Relaxed surfaces of PdFe6Co3 (P4/mmm)

Miller indices refer to the conventional cell with roughly a = 2.8 Å, c = 14.8 Å. A slab's termination, or an adsorbate's site, needn't be the most stable one. Unless it was free, the lattice is the bulk crystal's, which may come from another functional.

A (001) slab (6 Co, 12 Fe and 2 Pd atoms, net moment 0.6 μB), relaxed in r2SCAN with the first 14 atoms held:
20
Lattice="2.8221 0 0 0 2.8221 0 0 0 42.7473" pbc="T T F"
Fe 0 0 11.529
Co 1.411 1.411 12.954
Fe 0 0 14.379
Co 1.411 1.411 15.804
Fe 0 0 17.23
Fe 1.411 1.411 18.768
Pd 0 0 20.505
Fe 1.411 1.411 22.242
Fe 0 0 23.78
Co 1.411 1.411 25.207
Fe 0 0 26.631
Co 1.411 1.411 28.056
Fe 0 0 29.481
Co 1.411 1.411 30.906
Fe 1.411 1.411 7.257
Fe 0 0 8.675
Co 1.411 1.411 10.136
Fe 0 0 32.327
Fe 1.411 1.411 33.904
Pd 0 0 35.525
